Relaxed structures: I4/mmm In(101) on I-4 Ti3Ge(101)

12 cells of In(101) on 2 of Ti3Ge(101), with [11-1] along [010]; the film is strained by +2.2% and −0.6% in the plane and −1.1% along its normal. The learned potential PET-MAD placed the film on the substrate, for up to three pairs of terminations. DFT then relaxed up to 6 Å on each side of the interface, with the rest of the substrate held and the rest of the film rigid, and the same atoms of each slab alone.

The interface (Ge24In60Ti72), relaxed in r2SCAN+rVV10:
156
Lattice="-6.7841 7.5959 0 -8.5048 -7.5959 0 0 0 38.4" pbc="T T F"
Ti -8.181 -6.71 6.782
Ge -6.316 -2.49 6.827
Ti -7.32 0.886 6.782
Ti -12.467 2.519 6.849
Ti -4.822 2.519 6.849
Ge -5.456 5.106 6.827
Ti -12.354 -0.394 6.996
Ti -4.71 -0.394 6.996
Ge -9.809 2.034 7.045
Ge -2.165 2.034 7.045
Ti -8.691 -3.514 7.346
Ti -7.83 4.081 7.346
Ti -11.592 -3.131 7.993
Ti -3.948 -3.131 7.993
Ti -9.789 -0.516 8.187
Ti -2.144 -0.516 8.187
Ge -13.415 1.06 8.794
Ge -5.771 1.06 8.794
Ti -7.245 -1.074 8.927
Ti -6.384 6.522 8.927
Ti -6.65 -3.933 9.242
Ti -5.79 3.663 9.242
Ti -9.086 -5.663 9.258
Ti -8.226 1.933 9.258
Ti -11.054 1.788 9.492
Ti -3.409 1.788 9.492
Ti -11.974 -0.978 9.777
Ti -4.33 -0.978 9.777
Ti -9.44 -2.761 9.891
Ti -8.579 4.835 9.891
Ge -12.029 -3.412 10.566
Ge -4.385 -3.413 10.566
Ti -9.1 -0.174 10.952
Ti -1.456 -0.174 10.952
Ti -13.986 0.821 11.283
Ti -6.341 0.821 11.283
Ge -8 -4.273 11.479
Ti -6.594 -2.027 11.458
Ge -7.14 3.323 11.479
Ti -5.734 5.569 11.458
Ge -11.433 0.596 11.82
Ge -3.789 0.596 11.82
Ti -10.41 -4.984 11.947
Ti -9.549 2.612 11.947
Ti -5.598 -4.617 12.505
Ti -4.738 2.978 12.505
Ti -11.539 -2.012 12.696
Ti -3.894 -2.012 12.696
Ge -7.561 -0.426 13.205
Ge -6.7 7.17 13.205
Ti -8.944 -2.627 13.464
Ti -8.084 4.969 13.464
Ti -8.35 -5.49 13.838
Ti -7.49 2.106 13.838
Ti -9.968 0.439 13.932
Ti -2.323 0.439 13.932
Ti -12.797 0.277 14.083
Ti -5.153 0.273 14.086
Ti -6.107 -2.477 14.325
Ti -5.248 5.116 14.325
Ti -11.152 -4.257 14.57
Ti -10.298 3.345 14.571
Ge -6.119 -4.927 15.1
Ge -5.257 2.664 15.1
Ti -10.818 -1.698 15.565
Ti -3.174 -1.692 15.57
Ti -8.032 -0.724 15.782
Ti -7.171 6.87 15.785
Ge -9.684 -5.841 16.029
Ge -8.821 1.757 16.016
Ti -8.345 -3.511 16.058
Ti -7.483 4.087 16.063
Ge -13.132 -0.893 16.384
Ge -5.496 -0.897 16.392
Ti -11.27 1.139 16.557
Ti -3.628 1.138 16.565
Ti -7.304 -6.12 17.117
Ti -6.446 1.475 17.121
Ti -5.677 -3.54 17.216
Ti -4.817 4.059 17.207
Ti -10.698 -4.102 17.746
Ti -9.83 3.498 17.718
Ge -9.331 -1.891 17.836
Ge -8.468 5.71 17.855
Ti -9.216 0.694 18.403
Ti -1.576 0.686 18.435
Ti -11.667 -0.933 18.513
Ti -4.044 -0.924 18.517
Ti -6.023 6.364 18.55
Ti -6.91 -1.236 18.563
Ti -7.826 -4.014 18.947
Ti -6.964 3.603 18.954
Ti -12 1.796 19.096
Ti -4.337 1.824 19.11
Ge -7.837 -6.505 19.66
Ge -6.96 1.095 19.668
In -5.089 -3.127 19.911
In -4.222 4.482 19.91
In -10.231 -4.752 20.546
In -9.334 2.874 20.523
In -8.764 -2.048 20.774
In -7.842 5.621 20.796
In -10.469 0.234 21.087
In -2.872 0.183 21.091
In -13.246 -0.611 21.299
In -5.645 -0.636 21.305
In -6.636 -4.863 21.749
In -5.984 2.925 21.758
In -3.908 -3.423 23.047
In -3.376 2.349 23.316
In -9.007 -4.399 23.444
In -8.913 1.739 23.46
In -9.623 -1.296 23.7
In -15.044 0.154 23.689
In -12.615 -2.312 23.785
In -6.651 -2.279 23.758
In -11.928 1.175 23.797
In -2.83 -0.721 23.919
In -6.104 0.802 23.93
In -7.326 4.56 23.893
In -8.803 -3.897 26.441
In -5.546 -3.264 26.441
In -11.064 -1.365 26.441
In -7.807 -0.732 26.441
In -4.551 -0.099 26.441
In -1.294 0.534 26.441
In -13.326 1.167 26.441
In -10.069 1.8 26.441
In -6.812 2.433 26.441
In -3.555 3.066 26.441
In -9.073 4.965 26.441
In -5.816 5.598 26.441
In -8.379 -5.776 29.036
In -10.641 -3.244 29.036
In -7.384 -2.611 29.036
In -4.127 -1.978 29.036
In -12.902 -0.712 29.036
In -9.645 -0.079 29.036
In -6.388 0.554 29.036
In -3.131 1.187 29.036
In -11.907 2.453 29.036
In -8.65 3.086 29.036
In -5.393 3.719 29.036
In -7.654 6.251 29.036
In -10.223 -5.121 31.724
In -6.966 -4.488 31.724
In -12.485 -2.589 31.724
In -9.228 -1.956 31.724
In -5.971 -1.323 31.724
In -2.714 -0.69 31.724
In -14.746 -0.057 31.724
In -11.489 0.576 31.724
In -8.232 1.209 31.724
In -4.975 1.842 31.724
In -10.494 3.741 31.724
In -7.237 4.374 31.724

The strained slab of I4/mmm In(101) alone (In60), relaxed in r2SCAN+rVV10:
60
Lattice="-6.7841 7.5959 0 -8.5048 -7.5959 0 0 0 24" pbc="T T F"
In -8.5 -5.832 6.693
In -10.759 -3.302 6.694
In -7.498 -2.668 6.694
In -4.245 -2.034 6.691
In -13.024 -0.773 6.692
In -9.766 -0.141 6.694
In -6.512 0.5 6.694
In -3.257 1.135 6.693
In -12.027 2.391 6.694
In -8.774 3.028 6.694
In -5.519 3.664 6.694
In -7.777 6.197 6.691
In -10.413 -5.258 9.396
In -7.154 -4.624 9.396
In -12.673 -2.723 9.396
In -9.415 -2.093 9.396
In -6.158 -1.457 9.396
In -2.904 -0.825 9.394
In -14.936 -0.192 9.395
In -11.679 0.44 9.396
In -8.423 1.074 9.396
In -5.167 1.71 9.396
In -10.682 3.606 9.396
In -7.426 4.241 9.395
In -8.882 -3.887 11.992
In -5.625 -3.254 11.992
In -11.143 -1.355 11.992
In -7.886 -0.722 11.992
In -4.629 -0.089 11.992
In -1.372 0.544 11.992
In -13.404 1.177 11.992
In -10.147 1.81 11.992
In -6.89 2.443 11.992
In -3.633 3.076 11.992
In -9.152 4.975 11.992
In -5.895 5.608 11.992
In -8.458 -5.766 14.588
In -10.719 -3.234 14.588
In -7.462 -2.601 14.588
In -4.205 -1.968 14.588
In -12.981 -0.702 14.588
In -9.724 -0.069 14.588
In -6.467 0.564 14.588
In -3.21 1.197 14.588
In -11.985 2.463 14.588
In -8.728 3.096 14.588
In -5.471 3.729 14.588
In -7.733 6.261 14.588
In -10.302 -5.111 17.276
In -7.045 -4.478 17.276
In -12.563 -2.579 17.276
In -9.306 -1.946 17.276
In -6.049 -1.313 17.276
In -2.793 -0.68 17.276
In -14.825 -0.047 17.276
In -11.568 0.586 17.276
In -8.311 1.219 17.276
In -5.054 1.852 17.276
In -10.572 3.751 17.276
In -7.315 4.384 17.276

The interface (Ge24In60Ti72), relaxed in r2SCAN+rVV10:
156
Lattice="-6.7841 7.5959 0 -8.5048 -7.5959 0 0 0 40.32" pbc="T T F"
Ge -13.45 1.205 7.433
Ge -5.805 1.205 7.433
Ti -7.427 -0.763 8.026
Ti -6.567 6.833 8.026
Ti -9.044 -5.465 8.331
Ti -6.74 -3.904 8.293
Ti -8.184 2.131 8.331
Ti -5.88 3.692 8.293
Ti -12.219 -0.872 8.568
Ti -4.575 -0.872 8.568
Ti -11.165 1.729 8.558
Ti -3.521 1.729 8.558
Ti -9.414 -2.638 9.107
Ti -8.553 4.958 9.107
Ge -11.977 -3.381 9.205
Ge -4.333 -3.381 9.205
Ti -9.088 -0.039 9.963
Ti -1.444 -0.039 9.963
Ti -14.002 0.89 10.081
Ti -6.358 0.89 10.081
Ti -6.57 -1.956 10.259
Ti -5.71 5.64 10.259
Ge -7.974 -4.2 10.486
Ge -7.114 3.396 10.486
Ge -11.49 0.544 10.733
Ge -3.846 0.544 10.733
Ti -10.445 -4.935 10.796
Ti -9.585 2.661 10.796
Ti -5.559 -4.606 11.337
Ti -4.699 2.99 11.337
Ti -11.52 -2.045 11.508
Ti -3.876 -2.045 11.508
Ge -7.541 -0.433 12.111
Ge -6.68 7.163 12.111
Ti -8.974 -2.583 12.363
Ti -8.113 5.013 12.363
Ti -8.35 -5.49 12.714
Ti -7.49 2.106 12.714
Ti -9.968 0.439 12.808
Ti -2.323 0.439 12.808
Ti -12.799 0.256 12.971
Ti -5.154 0.256 12.971
Ti -6.098 -2.488 13.195
Ti -5.238 5.108 13.195
Ti -11.13 -4.259 13.406
Ti -10.27 3.337 13.406
Ge -6.09 -4.938 13.992
Ge -5.229 2.658 13.992
Ti -10.812 -1.684 14.39
Ti -3.167 -1.684 14.39
Ti -8.033 -0.73 14.642
Ti -7.173 6.866 14.642
Ge -9.697 -5.813 14.94
Ti -8.305 -3.548 14.882
Ge -8.837 1.783 14.94
Ti -7.444 4.047 14.882
Ge -13.153 -0.931 15.256
Ge -5.505 -0.924 15.272
Ti -11.258 1.059 15.383
Ti -3.618 1.067 15.402
Ti -7.317 -6.148 15.961
Ti -6.46 1.451 15.996
Ti -5.623 -3.518 16.127
Ti -4.771 4.06 16.136
Ge -9.251 -1.968 16.661
Ge -8.416 5.611 16.7
Ti -10.655 -4.171 16.934
Ti -9.811 3.417 16.915
Ti -1.505 0.586 17.249
Ti -9.135 0.591 17.25
Ti -11.678 -1.105 17.352
Ti -4.045 -1.104 17.396
Ti -5.994 6.348 17.538
Ti -6.849 -1.233 17.568
Ti -7.768 -3.994 17.862
Ti -6.937 3.572 17.871
Ti -12.006 1.781 17.968
Ti -4.384 1.793 18
Ge -7.787 -6.453 18.577
Ge -6.933 1.12 18.671
Ti -4.982 -3.241 18.803
Ti -4.091 4.391 18.806
Ti -9.744 -2.308 19.189
Ti -8.925 5.272 19.318
Ge -10.469 0.114 19.361
Ge -2.849 0.159 19.37
Ti -9.247 2.549 19.44
Ti -10.069 -5.038 19.471
Ge -7.158 -2.345 19.911
Ti -12.94 -0.52 19.932
Ge -6.313 5.206 19.857
Ti -5.256 -0.525 20.087
Ti -0.512 -0.043 20.446
Ti -7.463 -4.963 20.638
Ti -8.225 0.006 20.625
Ti -6.723 2.7 20.691
In -4.026 2.202 20.944
In -11.608 1.846 21.053
In -4.325 -2.972 21.589
In -11.706 -2.567 21.571
In -8.78 -2.783 22.031
In -3.049 -0.404 22.291
In -7.644 5.159 22.305
In -9.752 -5.585 22.388
In -8.972 2.403 22.422
In -13.841 0.23 22.555
In -6.172 0.406 22.693
In -9.789 -0.401 23.372
In -5.413 3.458 23.377
In -6.47 -4.357 23.483
In -11.529 -2.743 24.732
In -5.323 -1.811 24.793
In -12.043 0.734 24.909
In -10.154 3.273 25.015
In -5.985 6.137 24.962
In -2.231 -1.331 25.124
In -9.799 -5.652 25.239
In -8.369 -2.62 25.168
In -7.792 0.882 25.249
In -4.422 1.3 25.165
In -8.326 -4.435 27.686
In -5.069 -3.802 27.686
In -10.587 -1.903 27.686
In -7.33 -1.27 27.686
In -4.073 -0.637 27.686
In -0.816 -0.004 27.686
In -12.848 0.629 27.686
In -9.591 1.262 27.686
In -6.335 1.895 27.686
In -3.078 2.528 27.686
In -8.596 4.427 27.686
In -5.339 5.06 27.686
In -7.902 -6.314 30.282
In -10.164 -3.782 30.282
In -6.907 -3.149 30.282
In -3.65 -2.516 30.282
In -12.425 -1.25 30.282
In -9.168 -0.617 30.282
In -5.911 0.016 30.282
In -2.654 0.649 30.282
In -11.429 1.915 30.282
In -8.172 2.548 30.282
In -4.916 3.181 30.282
In -7.177 5.713 30.282
In -9.746 -5.659 32.97
In -6.489 -5.026 32.97
In -12.007 -3.127 32.97
In -8.751 -2.494 32.97
In -5.494 -1.861 32.97
In -2.237 -1.228 32.97
In -14.269 -0.595 32.97
In -11.012 0.038 32.97
In -7.755 0.671 32.97
In -4.498 1.304 32.97
In -10.016 3.203 32.97
In -6.759 3.836 32.97

The interface (Ge24In60Ti72), relaxed in r2SCAN+rVV10:
156
Lattice="-6.7841 7.5959 0 -8.5048 -7.5959 0 0 0 40.32" pbc="T T F"
Ti -9.766 -0.331 7.435
Ti -2.122 -0.331 7.435
Ge -13.424 1.132 7.548
Ge -5.779 1.132 7.548
Ti -7.33 -0.879 8.195
Ti -6.469 6.717 8.195
Ti -9.086 -5.721 8.404
Ti -6.763 -3.977 8.365
Ti -8.226 1.875 8.404
Ti -5.903 3.619 8.365
Ti -12.049 -0.878 8.733
Ti -4.405 -0.878 8.733
Ti -11.137 1.747 8.668
Ti -3.492 1.747 8.668
Ti -9.45 -2.694 9.057
Ti -8.59 4.901 9.057
Ge -12.037 -3.381 9.373
Ge -4.393 -3.381 9.373
Ti -9.123 -0.154 10.101
Ti -1.479 -0.154 10.101
Ti -13.993 0.832 10.246
Ti -6.349 0.832 10.246
Ti -6.58 -2.024 10.412
Ti -5.72 5.572 10.412
Ge -8.019 -4.259 10.537
Ge -7.159 3.336 10.537
Ge -11.473 0.569 10.88
Ge -3.828 0.569 10.88
Ti -10.46 -4.929 10.955
Ti -9.6 2.667 10.955
Ti -5.601 -4.61 11.485
Ti -4.741 2.986 11.485
Ti -11.527 -2.045 11.66
Ti -3.882 -2.045 11.66
Ge -7.547 -0.456 12.251
Ge -6.686 7.14 12.251
Ti -8.972 -2.624 12.47
Ti -8.111 4.972 12.47
Ti -8.35 -5.49 12.848
Ti -7.49 2.106 12.848
Ti -9.968 0.439 12.942
Ti -2.323 0.439 12.942
Ti -12.799 0.256 13.105
Ti -5.154 0.256 13.105
Ti -6.098 -2.488 13.329
Ti -5.238 5.108 13.329
Ti -11.13 -4.259 13.54
Ti -10.27 3.337 13.54
Ge -6.09 -4.938 14.125
Ge -5.229 2.658 14.125
Ti -10.812 -1.684 14.524
Ti -3.167 -1.684 14.524
Ti -8.033 -0.73 14.776
Ti -7.173 6.866 14.776
Ti -8.305 -3.548 15.016
Ti -7.444 4.047 15.016
Ge -9.697 -5.813 15.074
Ge -8.837 1.783 15.074
Ge -13.153 -0.926 15.401
Ge -5.509 -0.921 15.399
Ti -11.257 1.047 15.513
Ti -3.614 1.052 15.513
Ti -7.318 -6.146 16.119
Ti -6.46 1.455 16.129
Ti -5.642 -3.516 16.245
Ti -4.786 4.075 16.251
Ge -9.27 -1.954 16.807
Ge -8.404 5.638 16.812
Ti -10.649 -4.163 17.058
Ti -9.788 3.431 17.065
Ti -9.148 0.615 17.431
Ti -1.51 0.612 17.424
Ti -11.686 -1.09 17.522
Ti -4.038 -1.08 17.517
Ti -6.856 -1.258 17.673
Ti -5.994 6.334 17.681
Ti -7.815 -4.022 17.972
Ti -11.953 1.789 18.034
Ti -4.308 1.794 18.033
Ti -6.954 3.576 17.999
Ge -7.781 -6.485 18.75
Ge -6.918 1.11 18.765
Ti -4.951 -3.195 18.884
Ti -4.109 4.38 18.898
Ti -9.819 -2.252 19.358
Ti -8.961 5.336 19.371
Ti -10.179 -5.022 19.613
Ge -10.53 0.236 19.557
Ge -2.883 0.236 19.563
Ti -9.353 2.573 19.631
Ge -7.236 -2.43 19.97
Ge -6.376 5.17 19.997
Ti -12.9 -0.657 20.137
Ti -5.257 -0.664 20.145
Ti -0.502 -0.042 20.643
In -6.124 -5.161 20.744
Ti -8.148 -0.049 20.663
In -5.223 2.298 20.806
In -11.63 -3.166 21.601
In -3.975 -3.147 21.605
In -8.682 -2.56 22.33
In -10.756 -0.256 22.285
In -3.183 -0.24 22.308
In -7.82 5.089 22.363
In -9.593 -5.511 22.498
In -8.538 2.131 22.514
In -13.751 0.249 22.751
In -6.301 -0.189 22.854
In -5.388 3.755 23.544
In -5.373 -4.726 23.803
In -10.92 -3.357 24.771
In -4.555 -1.912 24.942
In -2.958 1.215 24.983
In -8.082 -5.622 25.104
In -7.603 -2.546 25.08
In -13.48 -1.268 25.238
In -10.042 -0.335 25.181
In -9.387 2.799 25.228
In -8.191 6.022 25.18
In -6.019 1.428 25.266
In -9.393 -4.136 27.71
In -6.136 -3.503 27.71
In -11.654 -1.604 27.71
In -8.397 -0.971 27.71
In -5.14 -0.338 27.71
In -1.884 0.295 27.71
In -13.916 0.928 27.71
In -10.659 1.561 27.71
In -7.402 2.194 27.71
In -4.145 2.827 27.71
In -9.663 4.726 27.71
In -6.406 5.359 27.71
In -7.573 -4.768 30.305
In -9.835 -2.236 30.305
In -6.578 -1.603 30.305
In -3.321 -0.97 30.305
In -12.096 0.296 30.305
In -8.839 0.929 30.305
In -5.582 1.562 30.305
In -2.325 2.195 30.305
In -11.101 3.461 30.305
In -7.844 4.094 30.305
In -4.587 4.727 30.305
In -6.848 7.259 30.305
In -9.012 -6.027 32.993
In -11.273 -3.495 32.993
In -8.017 -2.862 32.993
In -4.76 -2.229 32.993
In -13.535 -0.963 32.993
In -10.278 -0.33 32.993
In -7.021 0.303 32.993
In -3.764 0.936 32.993
In -12.539 2.201 32.993
In -9.282 2.835 32.993
In -6.026 3.468 32.993
In -8.287 6 32.993
